Relaxed structures from a DFT study of these cases:
- Al in place of one Cu atom in the top plane of the Cu(100) surface
- Al in place of one Cu atom 1.8 Å below the Cu(100) surface
- Al in place of one Cu atom 3.6 Å below the Cu(100) surface
- Al in place of one Cu atom 5.4 Å below the Cu(100) surface

They can include metastable forms, forms that only their symmetry keeps from distorting, and reference structures, such as a clean host or a free molecule. Many lattices were held, and may come from another functional. Learned potentials proposed many of the starting structures, and made any amorphous part.

A slab (1 Al and 62 Cu atoms), relaxed in rev-vdW-DF2 with the first 18 atoms held:
63
Lattice="7.6515 0 0 0 7.6515 0 0 0 24.3" pbc="T T F"
Cu 1.275 1.275 5.5
Cu 3.826 1.275 5.5
Cu 6.376 1.275 5.5
Cu 1.275 3.826 5.5
Cu 3.826 3.826 5.5
Cu 6.376 3.826 5.5
Cu 1.275 6.376 5.5
Cu 3.826 6.376 5.5
Cu 6.376 6.376 5.5
Cu 0 0 7.303
Cu 2.55 0 7.303
Cu 5.101 0 7.303
Cu 0 2.55 7.303
Cu 2.55 2.55 7.303
Cu 5.101 2.55 7.303
Cu 0 5.101 7.303
Cu 2.55 5.101 7.303
Cu 5.101 5.101 7.303
Cu 1.274 1.274 9.109
Cu 3.828 1.274 9.109
Cu 6.376 1.275 9.11
Cu 1.274 3.828 9.109
Cu 3.828 3.828 9.109
Cu 6.376 3.826 9.11
Cu 1.275 6.376 9.11
Cu 3.826 6.376 9.11
Cu 6.376 6.376 9.11
Cu 2.55 0.001 10.911
Cu 0.001 2.55 10.911
Cu 2.55 2.55 10.899
Cu 5.101 2.55 10.911
Cu 2.55 5.101 10.911
Cu 5.102 5.102 10.917
Cu 7.65 5.102 10.917
Cu 5.102 7.65 10.917
Cu 7.65 7.65 10.917
Cu 1.28 1.28 12.714
Cu 3.821 1.28 12.714
Cu 6.376 1.28 12.716
Cu 1.28 3.821 12.714
Cu 3.821 3.821 12.715
Cu 6.376 3.822 12.717
Cu 1.28 6.376 12.716
Cu 3.822 6.376 12.717
Cu 6.376 6.376 12.731
Cu 0.004 0.004 14.516
Cu 2.551 0.002 14.523
Cu 5.099 0.004 14.517
Cu 0.002 2.551 14.523
Cu 2.551 2.55 14.531
Cu 5.101 2.551 14.523
Cu 0.004 5.099 14.517
Cu 2.551 5.101 14.523
Cu 5.099 5.099 14.518
Cu 1.275 1.275 16.29
Cu 3.829 1.275 16.291
Cu 6.377 1.279 16.292
Cu 1.276 3.829 16.291
Cu 3.829 3.829 16.291
Cu 6.377 3.825 16.293
Cu 1.279 6.377 16.292
Cu 3.825 6.377 16.293
Al 6.378 6.378 16.394

A slab (1 Al and 62 Cu atoms), relaxed in rev-vdW-DF2 with the first 18 atoms held:
63
Lattice="7.6515 0 0 0 7.6515 0 0 0 24.3" pbc="T T F"
Cu 1.275 1.275 5.5
Cu 3.826 1.275 5.5
Cu 6.376 1.275 5.5
Cu 1.275 3.826 5.5
Cu 3.826 3.826 5.5
Cu 6.376 3.826 5.5
Cu 1.275 6.376 5.5
Cu 3.826 6.376 5.5
Cu 6.376 6.376 5.5
Cu 0 0 7.303
Cu 2.55 0 7.303
Cu 5.101 0 7.303
Cu 0 2.55 7.303
Cu 2.55 2.55 7.303
Cu 5.101 2.55 7.303
Cu 0 5.101 7.303
Cu 2.55 5.101 7.303
Cu 5.101 5.101 7.303
Cu 1.275 1.275 9.111
Cu 3.826 1.275 9.112
Cu 6.376 1.275 9.111
Cu 1.275 3.826 9.112
Cu 3.826 3.826 9.11
Cu 6.376 3.826 9.112
Cu 1.275 6.376 9.111
Cu 3.826 6.376 9.112
Cu 6.376 6.376 9.111
Cu 0 0 10.917
Cu 2.552 0 10.918
Cu 5.1 0 10.918
Cu 0 2.552 10.918
Cu 2.551 2.551 10.915
Cu 5.101 2.551 10.915
Cu 0 5.1 10.918
Cu 2.551 5.101 10.915
Cu 5.101 5.101 10.915
Cu 1.281 1.281 12.731
Cu 3.826 1.279 12.728
Cu 6.371 1.281 12.731
Cu 1.279 3.826 12.728
Cu 3.826 3.826 12.726
Cu 6.372 3.826 12.728
Cu 1.281 6.371 12.731
Cu 3.826 6.372 12.728
Cu 6.371 6.371 12.731
Cu 2.563 0 14.55
Cu 5.09 0 14.55
Cu 0 2.562 14.55
Cu 2.554 2.554 14.547
Cu 5.097 2.554 14.547
Cu 0 5.089 14.55
Cu 2.554 5.097 14.547
Cu 5.097 5.097 14.547
Al 0 0 14.557
Cu 1.282 1.282 16.326
Cu 3.826 1.279 16.314
Cu 6.369 1.282 16.326
Cu 1.279 3.826 16.314
Cu 3.826 3.826 16.313
Cu 6.373 3.826 16.314
Cu 1.283 6.369 16.326
Cu 3.826 6.373 16.314
Cu 6.37 6.369 16.326

A slab (1 Al and 62 Cu atoms), relaxed in rev-vdW-DF2 with the first 18 atoms held:
63
Lattice="7.6515 0 0 0 7.6515 0 0 0 24.3" pbc="T T F"
Cu 1.275 1.275 5.5
Cu 3.826 1.275 5.5
Cu 6.376 1.275 5.5
Cu 1.275 3.826 5.5
Cu 3.826 3.826 5.5
Cu 6.376 3.826 5.5
Cu 1.275 6.376 5.5
Cu 3.826 6.376 5.5
Cu 6.376 6.376 5.5
Cu 0 0 7.303
Cu 2.55 0 7.303
Cu 5.101 0 7.303
Cu 0 2.55 7.303
Cu 2.55 2.55 7.303
Cu 5.101 2.55 7.303
Cu 0 5.101 7.303
Cu 2.55 5.101 7.303
Cu 5.101 5.101 7.303
Cu 1.276 1.276 9.11
Cu 3.826 1.276 9.113
Cu 6.375 1.276 9.112
Cu 1.276 3.827 9.113
Cu 3.827 3.828 9.115
Cu 6.374 3.828 9.115
Cu 1.276 6.375 9.112
Cu 3.827 6.374 9.115
Cu 6.374 6.374 9.114
Cu 5.101 0.001 10.928
Cu 2.556 2.556 10.921
Cu 5.101 2.55 10.928
Cu 7.645 2.556 10.921
Cu 0 5.101 10.928
Cu 2.55 5.101 10.928
Cu 5.101 5.102 10.933
Cu 2.555 7.646 10.921
Cu 7.645 7.646 10.921
Al 1.275 1.275 12.749
Cu 3.834 1.276 12.754
Cu 6.368 1.276 12.754
Cu 1.276 3.834 12.754
Cu 3.829 3.83 12.751
Cu 6.372 3.83 12.751
Cu 1.276 6.368 12.754
Cu 3.83 6.372 12.751
Cu 6.372 6.373 12.751
Cu 5.101 -0.001 14.576
Cu 2.555 2.556 14.583
Cu 5.101 2.552 14.576
Cu 7.646 2.556 14.583
Cu 2.552 5.101 14.576
Cu 5.101 5.102 14.572
Cu 7.651 5.101 14.576
Cu 2.555 7.646 14.583
Cu 7.646 7.646 14.584
Cu 1.276 1.276 16.342
Cu 3.83 1.277 16.344
Cu 6.371 1.276 16.343
Cu 1.276 3.831 16.344
Cu 3.828 3.829 16.34
Cu 6.374 3.829 16.34
Cu 1.276 6.372 16.343
Cu 3.829 6.375 16.34
Cu 6.374 6.374 16.34

A slab (1 Al and 62 Cu atoms), relaxed in rev-vdW-DF2 with the first 18 atoms held:
63
Lattice="7.6515 0 0 0 7.6515 0 0 0 24.3" pbc="T T F"
Cu 1.275 1.275 5.5
Cu 3.826 1.275 5.5
Cu 6.376 1.275 5.5
Cu 1.275 3.826 5.5
Cu 3.826 3.826 5.5
Cu 6.376 3.826 5.5
Cu 1.275 6.376 5.5
Cu 3.826 6.376 5.5
Cu 6.376 6.376 5.5
Cu 0 0 7.303
Cu 2.55 0 7.303
Cu 5.101 0 7.303
Cu 0 2.55 7.303
Cu 2.55 2.55 7.303
Cu 5.101 2.55 7.303
Cu 0 5.101 7.303
Cu 2.55 5.101 7.303
Cu 5.101 5.101 7.303
Cu 1.282 1.282 9.114
Cu 3.826 1.277 9.118
Cu 6.37 1.282 9.114
Cu 1.277 3.826 9.118
Cu 3.826 3.826 9.118
Cu 6.374 3.826 9.118
Cu 1.282 6.37 9.114
Cu 3.826 6.374 9.118
Cu 6.37 6.37 9.114
Al 0 0 10.939
Cu 2.559 0 10.939
Cu 5.092 0 10.939
Cu 0 2.56 10.939
Cu 2.554 2.555 10.939
Cu 5.097 2.555 10.939
Cu 0 5.092 10.939
Cu 2.554 5.097 10.939
Cu 5.097 5.097 10.939
Cu 1.282 1.282 12.765
Cu 3.826 1.278 12.762
Cu 6.37 1.282 12.765
Cu 1.278 3.826 12.762
Cu 3.826 3.826 12.761
Cu 6.374 3.826 12.762
Cu 1.282 6.37 12.765
Cu 3.826 6.374 12.762
Cu 6.37 6.37 12.765
Cu 0 0 14.579
Cu 2.552 0 14.58
Cu 5.099 0 14.58
Cu 0 2.553 14.58
Cu 2.553 2.553 14.58
Cu 5.098 2.553 14.58
Cu 0 5.099 14.58
Cu 2.553 5.099 14.58
Cu 5.099 5.099 14.58
Cu 1.276 1.277 16.334
Cu 3.826 1.278 16.341
Cu 6.375 1.277 16.335
Cu 1.277 3.826 16.341
Cu 3.826 3.827 16.349
Cu 6.374 3.826 16.341
Cu 1.277 6.375 16.335
Cu 3.826 6.375 16.341
Cu 6.375 6.375 16.335
